Relaxed structures from a DFT study of interstitial Ru in SiC (P63mc)

They can include metastable forms and reference structures, such as a clean host or a free molecule. Learned potentials proposed many of the starting structures, and made any amorphous part.

A periodic cell (C48RuSi48, charge +2), relaxed in r2SCAN:
97
Lattice="0 0 10.0772 9.2335 5.3309 0 0 10.6619 0" pbc="T T T"
Si 3.082 5.326 0.01
Si 6.159 5.335 0.01
Si 4.612 7.995 0.01
Si 6.154 10.667 0.01
Si 9.23 10.658 0.01
Si 7.7 13.327 0.01
C 1.535 2.683 1.906
C 4.723 2.726 1.851
C 3.087 5.311 1.902
C 6.169 5.348 1.902
C 9.218 5.322 1.904
C 1.538 7.873 1.853
C 4.595 7.996 1.901
C 7.587 8.057 1.853
C 3.092 10.65 1.906
C 9.223 10.642 1.902
C 6.144 10.679 1.902
C 7.717 13.329 1.903
Si 4.641 4.476 2.535
Si 3.093 7.068 2.535
Si 6.113 7.112 2.535
Si 9.027 7.228 2.461
Si 1.54 9.534 2.463
Si 7.668 9.806 2.535
Si 6.196 12.443 2.535
Si 9.216 12.399 2.536
Si 3.286 12.558 2.468
Si 7.678 4.432 2.558
Si 1.537 4.461 2.558
Si 4.633 9.762 2.558
Ru 1.539 0.889 3.214
C 4.619 4.444 4.424
C 7.679 4.433 4.439
C 1.54 4.459 4.439
C -0.001 7.103 4.426
C 3.079 7.105 4.426
C 6.151 7.109 4.425
C 4.632 9.765 4.439
C 7.692 9.776 4.425
C 6.159 12.439 4.424
C 3.111 1.795 4.457
C 9.202 7.127 4.455
C 1.54 9.736 4.455
Si 1.54 2.729 5.111
Si 4.648 2.683 5.069
Si 3.087 5.334 5.063
Si 6.149 5.337 5.063
Si 9.178 5.299 5.11
Si 1.539 7.961 5.066
Si 4.616 7.988 5.063
Si 7.665 8.013 5.065
Si 3.135 10.63 5.11
Si 6.163 10.668 5.063
Si 9.226 10.663 5.064
Si 7.697 13.318 5.063
C 4.622 2.668 6.946
C 3.084 5.328 6.942
C 6.157 5.335 6.942
C 1.54 7.99 6.944
C 4.613 7.994 6.942
C 7.69 7.999 6.944
C 6.157 10.668 6.942
C 9.23 10.659 6.942
C 7.699 13.324 6.942
C 1.539 2.668 6.965
C 3.081 10.659 6.964
C 9.232 15.99 6.963
Si 3.087 3.559 7.578
Si 1.541 6.204 7.566
Si 4.619 6.22 7.577
Si 7.688 6.224 7.577
Si 0.001 8.875 7.577
Si 3.08 8.875 7.578
Si 6.144 8.893 7.566
Si 9.227 8.89 7.578
Si 1.54 11.55 7.575
Si 7.697 11.55 7.577
Si 4.626 11.554 7.577
Si 6.17 14.223 7.567
C 1.54 0.888 9.467
C 3.085 3.552 9.471
C 6.175 3.564 9.453
C 1.541 6.198 9.453
C 4.619 6.219 9.471
C 7.695 6.226 9.47
C 0.007 8.88 9.471
C 3.075 8.88 9.472
C 6.139 8.896 9.452
C 9.228 8.883 9.471
C 4.619 11.557 9.471
C 7.696 11.551 9.471
Si 4.644 2.681 10.046
Si 1.54 7.963 10.046
Si 7.667 8.012 10.046
Si 0.006 0.003 10.068
Si 1.539 2.659 10.068
Si 3.072 10.664 10.068

A periodic cell (C48RuSi48, charge +4), relaxed in r2SCAN:
97
Lattice="0 0 10.0772 9.2335 5.3309 0 0 10.6619 0" pbc="T T T"
Si 0.012 5.349 0
Ru 1.162 11.217 1.354
C 1.559 2.571 1.855
C 0.002 5.319 1.892
C 3.065 5.289 1.878
C 6.11 5.336 1.885
C 1.559 7.963 1.897
C 4.612 7.971 1.887
C 7.634 8.054 1.888
C 3.202 10.65 1.864
C 6.17 10.673 1.88
C 4.645 13.332 1.887
C 7.708 13.307 1.892
C 8.885 5.426 2.119
Si 4.599 4.433 2.534
Si 3.108 7.054 2.538
Si 6.132 7.101 2.542
Si 4.708 9.736 2.534
Si 7.683 9.816 2.541
Si 6.163 12.422 2.538
Si 7.509 4.345 2.611
Si 1.528 4.493 2.553
Si 0.008 7.101 2.554
Si 3.193 12.45 2.6
Si 9.071 7.308 2.699
Si 1.846 9.555 2.732
C 1.546 4.429 4.414
C 4.62 4.433 4.413
C 0.014 7.1 4.432
C 3.09 7.09 4.419
C 6.165 7.1 4.424
C 4.643 9.76 4.412
C 7.702 9.778 4.42
C 3.095 12.426 4.445
C 6.165 12.432 4.42
C 9.223 7.135 4.5
C 1.581 9.741 4.503
C 7.681 15.083 4.465
Si 9.23 15.981 5.05
Si 1.565 2.674 5.066
Si 0.002 5.324 5.056
Si 3.095 5.319 5.052
Si 6.138 5.331 5.057
Si 1.556 7.942 5.091
Si 4.628 7.984 5.051
Si 7.662 8.027 5.082
Si 3.136 10.653 5.075
Si 6.173 10.663 5.054
Si 4.645 13.33 5.059
Si 7.702 13.296 5.066
C 1.559 2.675 6.937
C 0.016 5.326 6.934
C 3.086 5.327 6.93
C 6.147 5.323 6.922
C 1.561 7.974 6.949
C 4.632 7.99 6.929
C 7.692 8.017 6.937
C 3.122 10.651 6.935
C 6.176 10.661 6.931
C 4.637 13.329 6.931
C 7.701 13.313 6.938
C 0.009 10.662 6.953
Si 0.004 3.56 7.548
Si 3.112 3.561 7.548
Si 7.647 6.25 7.498
Si 0.014 8.838 7.515
Si 3.104 8.865 7.549
Si 1.6 11.558 7.472
Si 4.662 11.561 7.548
Si 1.552 6.201 7.572
Si 4.62 6.218 7.558
Si 6.154 8.895 7.567
Si 7.712 11.54 7.565
Si 6.171 14.215 7.56
C 0 3.567 9.447
C 3.115 3.573 9.444
C 7.638 6.259 9.394
C 0.014 8.867 9.435
C 3.108 8.864 9.441
C 1.647 11.574 9.366
C 4.681 11.57 9.437
C 1.551 6.224 9.465
C 4.626 6.217 9.453
C 6.163 8.896 9.46
C 7.722 11.559 9.459
C 6.174 14.22 9.456
Si 9.17 5.347 9.56
Si 1.557 2.76 9.978
Si 3.227 10.614 9.981
Si 3.088 5.346 10.068
Si 6.141 5.321 10.069
Si 1.571 7.998 10.07
Si 4.642 7.981 10.075
Si 7.693 8.02 10.066
Si 6.196 10.667 10.073
Si 4.643 13.333 10.073
Si 7.694 13.327 10.075

A periodic cell (C48RuSi48, charge +4, atomic moments summing to 1.4 μB), relaxed in r2SCAN:
97
Lattice="0 0 10.0772 9.2335 5.3309 0 0 10.6619 0" pbc="T T T"
Ru 1.156 0.667 1.267
C 1.579 2.687 1.882
C 4.646 2.684 1.884
C 3.085 5.32 1.874
C 6.146 5.348 1.884
C 1.551 7.94 1.887
C 4.608 7.991 1.885
C 7.652 8.036 1.886
C 3.115 10.689 1.883
C 6.148 10.674 1.875
C 9.225 10.658 1.883
C 7.701 13.31 1.884
C 9.09 15.898 2.201
Si 4.61 4.449 2.53
Si 1.544 4.512 2.535
Si 3.103 7.072 2.532
Si 6.14 7.111 2.541
Si 4.678 9.744 2.535
Si 7.675 9.814 2.531
Si 6.156 12.43 2.529
Si 9.227 12.425 2.541
Si 3.178 1.836 2.602
Si 7.539 4.352 2.618
Si 9.127 7.359 2.691
Si 1.695 9.556 2.693
C 3.082 1.78 4.444
C 1.535 4.446 4.406
C 4.611 4.441 4.411
C 3.08 7.099 4.413
C 6.152 7.109 4.421
C 4.617 9.77 4.406
C 7.687 9.781 4.412
C 6.151 12.436 4.411
C 9.231 12.437 4.421
C 7.66 4.425 4.471
C 9.216 7.136 4.489
C 1.554 9.745 4.492
Si 3.084 5.329 5.045
Si 9.212 5.32 5.049
Si 4.612 7.989 5.046
Si 6.156 10.67 5.045
Si 9.224 10.663 5.046
Si 1.554 2.691 5.058
Si 4.635 2.677 5.055
Si 6.125 5.338 5.058
Si 1.544 7.945 5.075
Si 7.652 8.028 5.074
Si 3.107 10.663 5.059
Si 7.684 13.3 5.058
C 1.545 2.688 6.927
C 4.626 2.672 6.928
C 0.001 5.334 6.925
C 3.079 5.334 6.925
C 6.137 5.33 6.924
C 9.226 5.328 6.944
C 1.551 7.976 6.933
C 4.619 7.998 6.925
C 7.683 8.018 6.933
C 3.1 10.656 6.928
C 6.158 10.662 6.925
C 7.683 13.313 6.924
Si 1.571 0.908 7.452
Si 3.102 3.569 7.54
Si 7.644 6.249 7.498
Si 3.086 8.869 7.54
Si 9.224 8.901 7.539
Si 4.642 11.565 7.54
Si 9.232 14.158 7.498
Si 6.16 3.558 7.555
Si 1.542 6.204 7.561
Si 4.611 6.224 7.557
Si 6.144 8.897 7.562
Si 7.695 11.544 7.556
C 1.626 0.94 9.335
C 3.117 3.585 9.437
C 7.652 6.249 9.399
C 0.002 8.834 9.399
C 3.092 8.868 9.439
C 9.225 8.908 9.437
C 4.663 11.57 9.438
C 6.167 3.562 9.451
C 1.548 6.221 9.455
C 4.628 6.226 9.451
C 6.16 8.893 9.456
C 7.704 11.558 9.451
Si 9.173 5.297 9.551
Si 1.558 2.803 9.976
Si 3.205 10.613 9.977
Si 4.639 2.679 10.073
Si 6.147 5.325 10.067
Si 0.002 5.356 10.073
Si 3.092 5.358 10.068
Si 1.554 7.99 10.063
Si 4.638 7.987 10.074
Si 7.695 8.015 10.063
Si 6.185 10.663 10.069
Si 7.683 13.324 10.067

A periodic cell (C48RuSi48), relaxed in r2SCAN:
97
Lattice="0 0 10.0772 9.2335 5.3309 0 0 10.6619 0" pbc="T T T"
Si 4.624 2.67 0.011
Si 0.001 5.34 0.017
Si 3.082 5.338 0.016
Si 6.147 5.339 0.002
Si 1.539 8.006 0.007
Si 4.624 7.994 0.017
Si 7.704 7.993 0.009
Si 6.163 10.661 0.016
Si 7.697 13.316 0.003
Ru 1.247 0.727 1.514
C 8.868 15.758 1.605
C 4.641 2.681 1.9
C 1.613 2.82 1.899
C 0.01 5.349 1.904
C 6.112 5.348 1.897
C 3.094 5.351 1.899
C 1.563 7.955 1.911
C 4.635 7.996 1.905
C 7.671 8.042 1.911
C 3.243 10.653 1.893
C 6.176 10.664 1.899
C 7.681 13.276 1.898
Si 1.56 4.508 2.542
Si 4.598 4.453 2.531
Si 0.001 7.11 2.539
Si 3.111 7.098 2.535
Si 6.159 7.111 2.54
Si 4.679 9.762 2.539
Si 7.701 9.809 2.535
Si 6.152 12.415 2.53
Si 7.566 15.026 2.545
Si 3.141 1.817 2.594
Si 9.212 7.367 2.685
Si 1.735 9.631 2.682
C 4.61 4.44 4.422
C 7.673 4.431 4.419
C 1.546 4.469 4.431
C 0.002 7.114 4.432
C 3.092 7.107 4.428
C 6.161 7.109 4.432
C 4.64 9.767 4.429
C 7.699 9.789 4.429
C 6.149 12.434 4.422
C 3.083 1.782 4.454
C 9.211 7.15 4.502
C 1.56 9.736 4.499
Si 6.145 5.329 5.046
Si 9.223 5.327 5.018
Si 7.687 13.32 5.047
Si 1.546 2.695 5.066
Si 4.626 2.671 5.062
Si 0.004 5.341 5.058
Si 3.086 5.337 5.06
Si 1.553 7.965 5.081
Si 4.627 7.996 5.058
Si 7.673 8.027 5.083
Si 3.104 10.655 5.063
Si 6.162 10.666 5.06
C 1.541 2.681 6.932
C 4.622 2.669 6.939
C 0.003 5.335 6.941
C 3.079 5.332 6.944
C 6.141 5.328 6.921
C 9.214 5.321 6.897
C 1.55 7.974 6.94
C 4.62 7.997 6.942
C 7.681 8.019 6.942
C 3.091 10.657 6.93
C 6.157 10.663 6.943
C 7.684 13.316 6.921
Si 1.533 0.886 7.505
Si 7.668 6.236 7.521
Si 0.001 8.854 7.519
Si 3.088 3.557 7.566
Si 6.161 3.557 7.567
Si 1.543 6.213 7.585
Si 4.616 6.222 7.572
Si 3.08 8.879 7.565
Si 6.151 8.892 7.585
Si 9.229 8.892 7.566
Si 7.696 11.548 7.572
Si 4.624 11.558 7.565
C 1.548 11.552 9.328
C 7.638 6.249 9.382
C 9.23 14.15 9.379
C 3.1 3.566 9.454
C 6.166 3.559 9.464
C 1.545 6.219 9.476
C 4.611 6.224 9.462
C 3.087 8.873 9.457
C 6.157 8.89 9.476
C 9.229 8.899 9.458
C 7.694 11.543 9.462
C 4.64 11.564 9.452
Si 9.118 5.264 9.88
Si 1.546 2.708 10.029
Si 3.12 10.648 10.027

A periodic cell (C48RuSi48, atomic moments summing to 1.3 μB), relaxed in r2SCAN:
97
Lattice="0 0 10.0772 9.2335 5.3309 0 0 10.6619 0" pbc="T T T"
Si 4.615 2.664 0.009
Si 3.082 5.346 0.015
Si 6.14 5.327 0.011
Si 1.54 8.001 0.01
Si 4.628 7.989 0.017
Si 7.7 7.994 0.011
Si 6.17 10.657 0.014
Si 9.232 10.676 0.017
Si 7.682 13.315 0.011
Ru 1.306 0.771 1.408
C 4.636 2.677 1.895
C 1.599 2.849 1.911
C 6.111 5.33 1.899
C 3.09 5.357 1.898
C 1.552 7.943 1.899
C 4.634 7.987 1.902
C 7.656 8.036 1.9
C 3.252 10.622 1.909
C 6.178 10.657 1.897
C 9.232 10.684 1.902
C 7.666 13.284 1.899
C 8.987 15.807 1.904
Si 4.59 4.449 2.529
Si 1.552 4.521 2.542
Si 3.105 7.102 2.532
Si 6.152 7.097 2.535
Si 4.683 9.75 2.54
Si 7.7 9.802 2.533
Si 6.145 12.412 2.529
Si 9.219 12.442 2.535
Si 3.14 1.817 2.584
Si 9.179 7.315 2.631
Si 1.663 9.628 2.625
Si 7.563 15.025 2.567
C 3.08 1.78 4.444
C 4.604 4.441 4.423
C 7.661 4.425 4.443
C 1.541 4.475 4.429
C 3.086 7.112 4.427
C 6.159 7.102 4.43
C 4.643 9.761 4.427
C 7.7 9.781 4.428
C 6.146 12.431 4.423
C 9.229 12.447 4.429
C 9.218 7.136 4.467
C 1.552 9.749 4.464
Si 1.543 2.695 5.044
Si 9.22 5.325 5.018
Si 3.102 10.652 5.042
Si 4.62 2.669 5.058
Si 0.001 5.342 5.055
Si 3.079 5.341 5.056
Si 6.14 5.327 5.055
Si 1.544 7.977 5.071
Si 4.626 7.994 5.055
Si 7.679 8.013 5.072
Si 6.162 10.66 5.056
Si 7.682 13.316 5.055
C 1.542 2.686 6.916
C 4.621 2.669 6.936
C -0.001 5.336 6.939
C 3.08 5.338 6.939
C 6.144 5.329 6.933
C 9.227 5.328 6.908
C 1.543 7.984 6.941
C 4.62 7.994 6.939
C 7.685 8.007 6.943
C 3.096 10.655 6.914
C 6.161 10.661 6.939
C 7.686 13.319 6.932
Si 1.555 0.898 7.499
Si 7.679 6.225 7.537
Si 9.231 14.199 7.536
Si 3.087 3.562 7.558
Si 6.158 3.555 7.569
Si 1.54 6.214 7.577
Si 4.616 6.222 7.573
Si 3.081 8.88 7.558
Si 6.152 8.889 7.577
Si 9.23 8.891 7.559
Si 7.696 11.548 7.573
Si 4.627 11.554 7.557
C 1.585 11.573 9.315
C 3.1 3.577 9.447
C 7.654 6.228 9.422
C 4.647 11.557 9.447
C 9.221 14.172 9.42
C 6.155 3.554 9.463
C 1.541 6.221 9.467
C 4.617 6.223 9.463
C 3.088 8.863 9.451
C 6.159 8.885 9.467
C 9.22 8.904 9.451
C 7.697 11.548 9.462
Si 9.159 15.947 9.913
Si 1.542 2.747 10.033
Si 3.147 10.625 10.032

A periodic cell (C48RuSi48, charge -2), relaxed in r2SCAN:
97
Lattice="0 0 10.0772 9.2335 5.3309 0 0 10.6619 0" pbc="T T T"
Si 4.608 2.661 0.003
Si 0.008 5.349 0.007
Si 3.085 5.349 0.009
Si 6.153 5.331 0.008
Si 1.547 8.022 0.003
Si 4.636 7.995 0.007
Si 7.722 7.99 0.003
Si 6.174 10.659 0.009
Si 7.692 13.325 0.008
Ru 1.527 0.892 1.263
C 4.651 2.685 1.886
C 6.121 5.325 1.891
C 0 5.373 1.89
C 3.091 5.375 1.891
C 1.546 7.974 1.885
C 4.653 7.978 1.89
C 7.678 8.013 1.885
C 6.198 10.651 1.891
C 7.672 13.301 1.891
C 1.569 2.881 1.968
C 3.269 10.575 1.961
C 9.055 15.881 1.976
Si 7.624 4.403 2.535
Si 1.543 4.525 2.533
Si 4.597 4.455 2.513
Si 3.101 7.131 2.512
Si 6.167 7.088 2.513
Si 4.687 9.739 2.53
Si 7.725 9.782 2.512
Si 6.156 12.416 2.513
Si 9.22 12.459 2.513
Si 3.144 1.819 2.562
Si 9.174 7.14 2.566
Si 1.536 9.708 2.564
C 3.092 1.786 4.433
C 4.605 4.446 4.414
C 7.654 4.42 4.426
C 1.544 4.499 4.424
C 3.091 7.126 4.413
C 6.169 7.098 4.415
C 9.229 7.117 4.434
C 1.544 9.767 4.433
C 4.666 9.752 4.422
C 7.716 9.777 4.414
C 6.153 12.429 4.414
C 9.231 12.458 4.415
Si 1.544 2.699 4.999
Si 4.621 2.668 5.043
Si 6.148 5.323 5.043
Si 9.214 5.321 5.001
Si 0.009 5.352 5.042
Si 3.081 5.353 5.042
Si 1.546 8.004 5.044
Si 4.638 7.996 5.042
Si 7.703 8 5.045
Si 3.109 10.652 5.001
Si 6.175 10.655 5.041
Si 7.684 13.326 5.044
C 1.544 2.694 6.874
C 4.627 2.672 6.923
C 0.004 5.346 6.926
C 3.086 5.346 6.926
C 6.152 5.334 6.927
C 9.22 5.325 6.877
C 1.546 7.997 6.924
C 4.631 7.994 6.926
C 7.698 8.004 6.924
C 3.105 10.654 6.875
C 6.172 10.663 6.926
C 7.694 13.324 6.928
Si 1.548 0.894 7.466
Si 0.01 3.562 7.544
Si 3.084 3.561 7.543
Si 7.701 6.222 7.544
Si 0.005 8.89 7.544
Si 3.088 8.89 7.545
Si 4.625 11.553 7.544
Si 6.162 3.558 7.564
Si 1.546 6.227 7.565
Si 4.623 6.225 7.568
Si 6.165 8.888 7.565
Si 7.702 11.554 7.568
C 1.568 11.555 9.218
C 3.105 3.588 9.43
C 7.673 6.224 9.43
C 3.103 8.864 9.433
C 9.228 8.917 9.431
C 4.659 11.557 9.431
C 9.227 14.193 9.43
C 6.16 3.556 9.455
C 1.548 6.232 9.455
C 4.625 6.225 9.455
C 6.172 8.886 9.455
C 7.702 11.554 9.454
Si 1.551 2.737 10.026
Si 3.143 10.638 10.024
Si 9.182 15.961 10.029

A periodic cell (C48RuSi48, charge -1, atomic moments summing to 0.7 μB), relaxed in r2SCAN:
97
Lattice="0 0 10.0772 9.2335 5.3309 0 0 10.6619 0" pbc="T T T"
Si 0.007 5.346 0.004
Si 3.089 5.343 0.007
Si 6.154 5.33 0.004
Si 4.637 7.992 0.006
Si 7.722 7.988 0.009
Si 6.174 10.658 0.004
Si 4.617 13.324 -0.001
Ru 1.373 0.898 1.387
C 9.102 15.637 1.81
C 4.64 2.68 1.885
C 1.621 2.908 1.925
C 6.137 5.336 1.893
C 0.002 5.369 1.89
C 3.11 5.374 1.889
C 1.566 7.949 1.882
C 4.651 7.989 1.89
C 7.669 8.043 1.897
C 3.24 10.592 1.89
C 6.178 10.661 1.886
C 7.666 13.28 1.884
Si 4.608 4.454 2.516
Si 1.562 4.552 2.537
Si 3.115 7.12 2.513
Si 6.17 7.102 2.524
Si 4.673 9.752 2.522
Si 7.706 9.809 2.521
Si 6.148 12.417 2.512
Si 9.226 12.455 2.511
Si 7.619 15.04 2.528
Si 3.133 1.821 2.576
Si 9.228 7.367 2.619
Si 1.559 9.668 2.585
C 3.089 1.787 4.438
C 4.612 4.447 4.413
C 7.666 4.436 4.415
C 1.548 4.497 4.426
C 0.001 7.128 4.41
C 3.095 7.124 4.412
C 6.168 7.109 4.42
C 1.545 9.763 4.439
C 4.651 9.764 4.414
C 7.708 9.791 4.418
C 6.151 12.438 4.409
C 9.221 7.149 4.457
Si 1.55 2.706 5.03
Si 4.625 2.673 5.046
Si 6.15 5.332 5.041
Si 9.22 5.335 5
Si 0.007 5.357 5.044
Si 3.089 5.353 5.046
Si 1.55 7.993 5.046
Si 4.634 8.002 5.043
Si 3.102 10.655 5.018
Si 6.166 10.667 5.042
Si 7.688 13.329 5.033
Si 7.687 8.021 5.063
C 1.546 2.688 6.902
C 4.627 2.672 6.924
C 0.005 5.344 6.926
C 3.09 5.341 6.929
C 6.155 5.333 6.922
C 9.224 5.329 6.883
C 1.552 7.989 6.918
C 4.631 7.996 6.928
C 7.693 8.01 6.935
C 3.099 10.655 6.892
C 6.168 10.664 6.926
C 7.692 13.326 6.914
Si 0.005 3.566 7.549
Si 3.09 3.561 7.55
Si 7.694 6.226 7.54
Si 0.007 8.874 7.524
Si 3.088 8.884 7.545
Si 1.548 11.551 7.488
Si 4.628 11.555 7.544
Si 6.163 3.559 7.56
Si 1.549 6.221 7.562
Si 4.626 6.223 7.565
Si 6.161 8.892 7.57
Si 7.701 11.556 7.56
C 1.587 11.527 9.28
C 3.102 3.574 9.436
C 7.669 6.225 9.423
C 0.001 8.837 9.395
C 3.099 8.861 9.435
C 9.228 8.911 9.436
C 7.702 11.548 9.448
C 4.656 11.559 9.432
C 1.551 6.219 9.452
C 4.626 6.222 9.454
C 6.173 8.884 9.459
C 6.163 14.218 9.454
Si 1.541 2.73 10.027
Si 3.145 10.634 10.018
Si 9.159 15.932 9.983
Si 1.549 8.001 10.071
Si 7.695 13.317 10.075

A periodic cell (C48RuSi48, charge +1, atomic moments summing to 0.7 μB), relaxed in r2SCAN:
97
Lattice="0 0 10.0772 9.2335 5.3309 0 0 10.6619 0" pbc="T T T"
Si 1.538 2.658 0.005
Si 3.081 5.322 0.014
Si 6.16 5.339 0.012
Si 4.607 7.997 0.01
Si 3.065 10.668 0.006
Si 6.15 10.668 0.014
Si 9.229 10.653 0.01
Si 7.704 13.326 0.013
C 7.581 8.059 1.85
C 1.536 2.682 1.9
C 4.737 2.734 1.853
C 3.084 5.31 1.904
C 9.184 5.303 1.873
C 6.159 5.352 1.9
C 1.537 7.865 1.85
C 4.592 8.001 1.901
C 9.224 10.638 1.901
C 3.085 10.655 1.908
C 6.139 10.676 1.904
C 7.715 13.318 1.902
Si 3.288 1.901 2.457
Si 1.534 4.445 2.55
Si 7.677 4.432 2.532
Si 4.638 4.478 2.538
Si 3.09 7.07 2.534
Si 6.11 7.114 2.531
Si 9.023 7.207 2.456
Si 1.518 9.54 2.454
Si 7.668 9.802 2.532
Si 6.197 12.439 2.539
Si 9.216 12.395 2.533
Si 4.615 9.769 2.555
Ru 1.554 11.556 3.256
C 1.542 4.453 4.436
C 4.63 4.453 4.428
C 0.004 7.098 4.425
C 3.081 7.101 4.426
C 6.151 7.115 4.424
C 4.627 9.769 4.439
C 7.691 9.777 4.424
C 6.172 12.442 4.428
C 7.683 15.096 4.428
C 3.153 1.82 4.492
C 9.197 7.126 4.464
C 1.536 9.722 4.469
Si 1.557 2.717 5.109
Si 3.09 5.329 5.059
Si 6.157 5.341 5.055
Si 1.542 7.962 5.063
Si 4.614 7.992 5.058
Si 7.671 8.013 5.059
Si 3.128 10.649 5.109
Si 6.162 10.67 5.059
Si 9.229 10.659 5.057
Si 7.705 13.321 5.056
Si 4.665 13.354 5.079
Si 9.185 15.959 5.108
C 3.085 5.326 6.941
C 6.158 5.337 6.938
C 1.543 7.984 6.943
C 4.614 7.994 6.939
C 7.689 8.003 6.939
C 6.156 10.668 6.941
C 9.231 10.659 6.938
C 7.702 13.325 6.939
C 1.542 2.668 6.97
C 3.082 10.662 6.971
C 4.636 13.337 6.959
C 9.229 15.989 6.967
Si 1.538 0.888 7.584
Si 3.093 3.557 7.581
Si 1.542 6.203 7.567
Si 4.619 6.22 7.575
Si 7.686 6.228 7.573
Si 0.005 8.871 7.575
Si 3.079 8.875 7.577
Si 6.146 8.893 7.565
Si 9.226 8.89 7.576
Si 4.628 11.559 7.581
Si 7.697 11.55 7.575
Si 6.177 14.226 7.573
C 1.528 0.885 9.473
C 3.085 3.549 9.473
C 6.183 3.569 9.457
C 1.541 6.193 9.453
C 4.616 6.219 9.469
C 7.688 6.232 9.46
C 0.008 8.872 9.462
C 3.072 8.882 9.469
C 6.134 8.899 9.452
C 9.227 8.882 9.466
C 7.694 11.549 9.469
C 4.615 11.557 9.474
Si 1.538 7.962 10.048
Si 7.665 8.013 10.046
Si 4.646 2.683 10.052
Si 9.218 5.322 10.074

A periodic cell (C48RuSi48, charge +3, atomic moments summing to 0.7 μB), relaxed in r2SCAN:
97
Lattice="0 0 10.0772 9.2335 5.3309 0 0 10.6619 0" pbc="T T T"
Si 0.013 5.344 0.003
Si 4.641 7.984 0.002
Ru 1.146 11.233 1.394
C 1.575 2.662 1.874
C 0.007 5.324 1.894
C 3.078 5.306 1.88
C 6.104 5.339 1.887
C 1.569 7.939 1.893
C 4.618 7.983 1.89
C 7.64 8.051 1.892
C 3.206 10.658 1.87
C 6.174 10.673 1.881
C 4.646 13.335 1.887
C 7.708 13.309 1.889
C 8.877 5.376 2.103
Si 4.593 4.437 2.531
Si 1.548 4.486 2.539
Si 0.011 7.099 2.548
Si 3.113 7.058 2.534
Si 6.136 7.105 2.542
Si 4.7 9.747 2.533
Si 7.688 9.817 2.537
Si 6.162 12.422 2.532
Si 7.492 4.344 2.617
Si 3.181 12.46 2.591
Si 9.109 7.343 2.688
Si 1.828 9.553 2.695
C 1.547 4.437 4.413
C 4.618 4.433 4.415
C 0.011 7.103 4.429
C 3.093 7.092 4.419
C 6.165 7.1 4.426
C 4.642 9.762 4.413
C 7.703 9.778 4.421
C 3.09 12.428 4.442
C 6.162 12.431 4.417
C 9.222 7.137 4.492
C 1.578 9.738 4.485
C 7.674 15.082 4.467
Si 0 10.648 5.037
Si 1.561 2.679 5.063
Si 0.006 5.327 5.053
Si 3.092 5.322 5.051
Si 6.137 5.33 5.061
Si 1.558 7.947 5.081
Si 4.628 7.985 5.051
Si 7.668 8.022 5.082
Si 3.126 10.651 5.067
Si 6.171 10.662 5.052
Si 4.64 13.328 5.056
Si 7.697 13.297 5.063
C 1.557 2.674 6.934
C 0.014 5.326 6.933
C 3.088 5.326 6.931
C 6.148 5.323 6.927
C 1.56 7.974 6.941
C 4.63 7.991 6.931
C 7.693 8.011 6.94
C 0.01 10.656 6.935
C 3.114 10.651 6.931
C 6.173 10.658 6.932
C 4.634 13.327 6.93
C 7.698 13.31 6.931
Si 7.661 6.238 7.506
Si 0.012 8.838 7.512
Si 1.588 11.556 7.482
Si 4.654 11.557 7.548
Si 0.005 3.559 7.551
Si 3.108 3.56 7.55
Si 1.553 6.202 7.569
Si 4.62 6.218 7.561
Si 3.099 8.867 7.551
Si 6.156 8.891 7.568
Si 7.71 11.54 7.564
Si 6.169 14.213 7.559
C 0.003 3.564 9.449
C 3.116 3.572 9.445
C 7.656 6.242 9.401
C 0.012 8.849 9.413
C 3.104 8.866 9.445
C 1.637 11.581 9.368
C 4.676 11.565 9.437
C 1.555 6.218 9.461
C 4.629 6.22 9.454
C 6.166 8.89 9.461
C 7.72 11.554 9.458
C 6.173 14.218 9.455
Si 9.192 5.32 9.637
Si 1.561 2.753 9.993
Si 3.208 10.62 9.993
Si 3.094 5.343 10.072
Si 6.146 5.321 10.07
Si 1.565 7.992 10.07
Si 7.699 8.009 10.07
Si 6.194 10.663 10.074
Si 4.641 13.331 10.074
Si 7.696 13.323 10.071
